Relaxed structures from a DFT study of the aqueous equilibrium [Cu(C2HO4)(H2O)5]⁺ ⇌ [Cu(C2O4)(H2O)4] + H2O + H⁺; ligand, in any protonation state: oxalate

They can include metastable forms and fragments. Learned potentials proposed many of the starting structures.

A dissolved species (2 C, 1 Cu, 11 H and 9 O atoms, charge +1, doublet), relaxed in B3LYP-D4 in a continuum of water:
23
pbc="F F F"
Cu -0.046 -0.505 0.624
O 0.139 2.866 -3.52
C 0.303 1.612 -3.132
O 0.628 0.728 -3.891
C 0.037 1.389 -1.614
O 0.18 0.201 -1.215
O -0.284 2.395 -0.956
O 0.431 -2.326 -0.164
O -0.284 -1.359 2.458
O -0.493 1.292 1.44
O 2.204 -0.074 1.114
O -2.322 -0.897 0.241
H -0.124 3.403 -2.742
H 0.963 -2.888 0.424
H 0.943 -2.248 -0.988
H -0.684 -2.245 2.423
H 0.565 -1.477 2.918
H -0.514 1.914 0.663
H -1.384 1.303 1.826
H 2.337 0.421 1.938
H 2.753 -0.868 1.214
H -2.489 -1.787 -0.109
H -2.86 -0.847 1.046

A dissolved species (2 C, 1 Cu, 9 H and 8 O atoms, charge +1, doublet), relaxed in B3LYP-D4 in a continuum of water:
20
pbc="F F F"
Cu 0.653 0.427 0.731
O 0.041 -2.373 -3.003
C -0.809 -2.427 -2.145
O -1.879 -3.199 -2.242
C -0.755 -1.601 -0.827
O 0.261 -0.856 -0.706
O -1.7 -1.752 -0.035
O -0.807 -0.234 1.919
O -0.508 2.127 -0.183
O 1.354 1.529 2.266
O 2.428 0.698 -0.183
H -2.428 -3.085 -1.436
H -1.389 0.476 2.239
H -1.361 -0.827 1.338
H -0.84 1.907 -1.068
H 0.007 2.941 -0.306
H 1.864 2.317 2.011
H 0.663 1.846 2.873
H 2.394 0.497 -1.134
H 2.811 1.589 -0.113

A dissolved species (2 C, 1 Cu, 7 H and 7 O atoms, charge +1, doublet), relaxed in B3LYP-D4 in a continuum of water:
17
pbc="F F F"
Cu 0.234 -0.496 -0.366
O -0.128 -0.416 1.644
C 0.254 0.665 2.098
O 0.118 0.972 3.348
C 0.918 1.696 1.15
O 0.996 1.282 -0.056
O 1.293 2.766 1.613
O -1.802 0.174 -0.968
O 1.147 -0.627 -2.154
O -0.196 -2.44 -0.415
H 0.483 1.869 3.514
H -1.87 1.142 -1.005
H -2.075 -0.128 -1.85
H 0.698 -1.196 -2.804
H 1.262 0.235 -2.592
H -0.381 -2.804 -1.299
H -0.952 -2.695 0.141

A dissolved species (2 C, 1 Cu, 11 H and 9 O atoms, charge +1, doublet), relaxed in B3LYP-D4 in a continuum of water:
23
pbc="F F F"
Cu 0.085 -0.439 0.666
O -0.06 2.719 -3.646
C 0.276 1.525 -3.185
O 0.745 0.659 -3.888
C 0.009 1.348 -1.661
O 0.312 0.216 -1.193
O -0.471 2.33 -1.066
O 0.779 -2.231 -0.023
O -0.129 -1.236 2.53
O -0.521 1.351 1.388
O 2.28 0.152 1.206
O -2.145 -1.03 0.244
H -0.414 3.254 -2.903
H 0.639 -2.346 -0.979
H 0.368 -3.005 0.398
H -0.731 -2 2.547
H 0.712 -1.562 2.894
H -0.625 1.917 0.575
H -1.398 1.302 1.803
H 2.373 0.611 2.056
H 2.872 -0.613 1.274
H -2.235 -1.948 -0.058
H -2.722 -0.973 1.022

A dissolved species (2 C, 1 Cu, 11 H and 9 O atoms, charge +1, doublet), relaxed in B3LYP-D4 in a continuum of water:
23
pbc="F F F"
Cu 0.14 0.332 0.735
O -0.505 -1.038 -0.546
C -0.488 -0.989 -1.806
O -0.071 -0.075 -2.541
C -1.066 -2.243 -2.525
O -1.496 -3.211 -1.94
O -1.047 -2.155 -3.845
O -1.975 1.325 0.805
O 0.672 1.657 -0.695
O -0.375 -0.984 2.207
O 0.75 1.604 2.204
O 2.299 -0.594 0.717
H 1.718 1.6 2.306
H 2.575 -0.959 1.573
H -1.965 2.257 0.534
H -0.716 -0.557 3.011
H 1.621 1.864 -0.678
H -2.367 1.333 1.692
H 0.513 2.53 2.022
H -0.659 -1.289 -4.097
H 2.997 0.038 0.483
H 0.503 1.171 -1.549
H -1.06 -1.616 1.932

A dissolved species with 12 outer waters (2 C, 1 Cu, 35 H and 21 O atoms, charge +1, doublet), relaxed in B3LYP-D4 in a continuum of water:
59
pbc="F F F"
Cu 0.221 0.406 0.291
O 0.541 5.031 -2.403
C 0.601 3.713 -2.445
O 0.918 3.103 -3.444
C 0.245 3.012 -1.103
O 0.22 1.753 -1.178
O 0.031 3.739 -0.12
O 1.025 -0.891 -1.049
O 0.112 -1.095 1.643
O -0.399 1.733 1.677
O 2.445 1.163 0.821
O -2.013 -0.128 -0.458
H 0.28 5.307 -1.498
H 1.143 -0.508 -1.971
H 0.472 -1.702 -1.091
H 0.105 -1.954 1.151
H 0.881 -1.121 2.284
H -0.382 2.61 1.226
H -1.323 1.599 2.064
H 2.329 1.552 1.71
H 3.09 0.439 0.977
H -1.977 -0.04 -1.439
H -2.358 -1.026 -0.262
O 1.539 0.176 -3.422
H 1.305 1.123 -3.35
H 0.903 -0.193 -4.073
O -2.363 -1.388 2.848
H -2.318 -1.851 3.698
H -1.429 -1.284 2.547
O 2.152 -1.049 3.338
H 2.961 -1.113 2.769
H 2.224 -1.752 4.002
O -0.477 -0.9 -5.038
H -0.563 -1.866 -5.044
H -0.571 -0.63 -5.966
O 1.669 1.727 3.573
H 1.841 0.767 3.664
H 0.841 1.768 3.049
O 3.366 -2.399 -0.664
H 2.552 -1.866 -0.81
H 3.046 -3.295 -0.481
O -2.894 -2.604 0.449
H -2.884 -2.304 1.389
H -3.761 -3.006 0.29
O -2.779 1.362 2.728
H -3.344 1.492 1.929
H -2.756 0.388 2.864
O -1.728 0.657 -3.051
H -1.366 0.081 -3.756
H -0.95 1.12 -2.689
O -0.289 -3.109 -0.147
H -1.266 -3.13 -0.014
H 0.012 -4.03 -0.136
O 4.119 -0.985 1.493
H 3.956 -1.594 0.725
H 5.079 -0.926 1.606
O -3.942 1.66 0.264
H -4.809 1.261 0.094
H -3.282 0.996 -0.062
